Relaxed structures from a DFT study of the aqueous equilibrium [Zn(NH3)5]²⁺ + NH3 ⇌ [Zn(NH3)6]²⁺

They can include metastable forms and fragments. Learned potentials proposed many of the starting structures.

A dissolved species (18 H, 6 N and 1 Zn atoms, charge +2, singlet), relaxed in B3LYP-D4 in a continuum of water:
25
pbc="F F F"
Zn 0.005 -0.004 0.003
N 0.8 -1.589 1.331
H 0.305 -1.617 2.226
H 1.79 -1.458 1.552
H 0.714 -2.522 0.923
N -2.041 -0.551 0.665
H -2.275 -0.165 1.582
H -2.161 -1.564 0.737
H -2.762 -0.22 0.019
N -0.189 -1.411 -1.702
H 0.177 -1.01 -2.568
H -1.161 -1.666 -1.889
H 0.317 -2.287 -1.552
N -0.847 1.625 -1.242
H -1.562 2.151 -0.735
H -1.292 1.281 -2.096
H -0.143 2.306 -1.537
N 2.06 0.449 -0.694
H 2.597 -0.403 -0.868
H 2.597 0.999 -0.019
H 2.066 0.978 -1.569
N 0.223 1.473 1.645
H 0.618 2.355 1.311
H -0.672 1.704 2.082
H 0.837 1.146 2.395

A dissolved species (18 H, 6 N and 1 Zn atoms, charge +2, singlet), relaxed in B3LYP-D4 in a continuum of water:
25
pbc="F F F"
Zn -0.011 0 0.006
N -0.529 2.13 -0.335
H -0.686 2.335 -1.325
H 0.212 2.763 -0.023
H -1.378 2.415 0.158
N -1.325 -0.6 -1.676
H -1.441 0.145 -2.367
H -0.949 -1.406 -2.18
H -2.266 -0.863 -1.372
N 0.484 -2.137 0.352
H -0.293 -2.756 0.106
H 0.709 -2.329 1.331
H 1.288 -2.448 -0.198
N 1.364 0.6 1.64
H 0.875 0.846 2.504
H 2.026 -0.142 1.883
H 1.926 1.415 1.383
N 1.689 0.177 -1.414
H 1.859 1.143 -1.703
H 1.541 -0.36 -2.272
H 2.564 -0.162 -1.008
N -1.694 -0.171 1.439
H -1.766 -1.103 1.855
H -2.596 0.02 0.997
H -1.606 0.488 2.216

A dissolved species with 12 outer waters (42 H, 6 N, 12 O and 1 Zn atoms, charge +2, singlet), relaxed in B3LYP-D4 in a continuum of water:
61
pbc="F F F"
Zn -1.051 -0.404 1.211
N 0.004 -2.071 2.219
H -0.421 -2.344 3.107
H 0.974 -1.805 2.415
H 0.041 -2.911 1.639
N -2.728 -0.551 2.683
H -2.423 -0.918 3.587
H -3.485 -1.159 2.363
H -3.148 0.362 2.867
N -2.005 -1.874 -0.136
H -2.418 -1.445 -0.965
H -2.743 -2.415 0.317
H -1.295 -2.538 -0.462
N -2.106 1.228 0.171
H -3.098 1.3 0.401
H -2.034 1.087 -0.842
H -1.675 2.133 0.376
N 0.659 -0.15 -0.182
H 0.522 -0.621 -1.077
H 1.528 -0.51 0.211
H 0.814 0.836 -0.395
N -0.027 1.05 2.543
H 0.047 1.949 2.059
H -0.504 1.221 3.43
H 0.924 0.754 2.771
O -2.635 1.197 -5.167
H -2.269 1.987 -5.595
H -3.576 1.402 -5.047
O 3.745 1.111 0.954
H 3.483 0.984 0.029
H 3.296 1.95 1.235
O 2.937 -1.085 2.331
H 3.63 -1.289 2.976
H 3.239 -0.258 1.872
O 2.55 3.425 1.753
H 1.657 3.472 1.318
H 2.361 3.373 2.702
O 0.619 -6.156 -1.762
H 0.191 -6.76 -1.134
H 0.175 -6.333 -2.607
O -1.359 0.622 -2.755
H -0.903 -0.244 -2.868
H -1.805 0.807 -3.611
O 0.338 2.639 -2.067
H -0.25 1.885 -2.335
H 1.229 2.375 -2.34
O 2.805 -2.98 0.332
H 3.526 -2.769 -0.28
H 2.87 -2.301 1.048
O -0.035 -1.792 -3.076
H 0.171 -2.428 -2.341
H 0.799 -1.677 -3.554
O 0.442 -3.478 -1.006
H 0.504 -4.425 -1.262
H 1.276 -3.274 -0.52
O -0.812 6.111 0.483
H -1.625 6.22 -0.035
H -1.048 6.421 1.372
O 0.127 3.483 0.541
H -0.222 4.401 0.496
H 0.217 3.182 -0.395
